Relaxed surfaces of Ag2HgSnTe2S2 (C2)

Miller indices refer to the conventional cell with roughly a = 13.9 Å, b = 6.2 Å, c = 6.2 Å, beta = 115.5°. A slab's termination, or an adsorbate's site, needn't be the most stable one. Unless it was free, the lattice is the bulk crystal's, which may come from another functional.

A (100) slab (6 Ag, 3 Hg, 6 S, 3 Sn and 6 Te atoms), relaxed in r2SCAN+rVV10 with the first 12 atoms held:
24
Lattice="6.0254 0 0 0 6.0368 0 0 0 31.6812" pbc="T T F"
S 4.511 4.634 11.755
Te 1.598 1.51 12.08
Ag 2.892 3.606 13.401
Ag 5.905 5.789 13.475
Te 4.611 1.848 14.796
S 1.499 4.762 15.121
Hg 3.164 0.227 16.538
Sn 0.231 3.245 16.538
S 1.499 1.729 17.956
Te 4.611 4.642 18.28
Ag 5.905 0.701 19.601
Ag 2.892 2.884 19.676
Te 0.702 4.456 7.935
S 4.348 1.413 8.665
Ag 2.998 3.381 8.698
Ag 0.473 0.549 9.611
Sn 3.112 5.915 10.106
Hg 0.171 3.273 10.39
Te 1.584 4.964 20.926
S 4.528 1.889 21.261
Sn 3.235 0.363 22.684
Hg 0.121 3.52 22.929
S 4.507 4.993 24.116
Te 1.619 1.767 24.41

A (100) slab (6 Ag, 3 Hg, 6 S, 3 Sn and 6 Te atoms), relaxed in r2SCAN+rVV10 with the first 12 atoms held:
24
Lattice="6.0254 0 0 0 6.0368 0 0 0 31.6812" pbc="T T F"
S 4.511 4.634 11.755
Te 1.598 1.51 12.08
Ag 2.892 3.606 13.401
Ag 5.905 5.789 13.475
Te 4.611 1.848 14.796
S 1.499 4.762 15.121
Hg 3.164 0.227 16.538
Sn 0.231 3.245 16.538
S 1.499 1.729 17.956
Te 4.611 4.642 18.28
Ag 5.905 0.701 19.601
Ag 2.892 2.884 19.676
Te 0.864 4.452 7.975
S 4.356 1.33 8.586
Ag 3.167 3.395 8.788
Ag 0.467 0.573 9.598
Sn 3.106 5.935 10.117
Hg 0.166 3.284 10.392
Te 1.592 4.968 20.931
S 4.532 1.895 21.264
Sn 3.248 0.36 22.683
Hg 0.127 3.514 22.927
S 4.535 5.009 24.12
Te 1.614 1.748 24.407
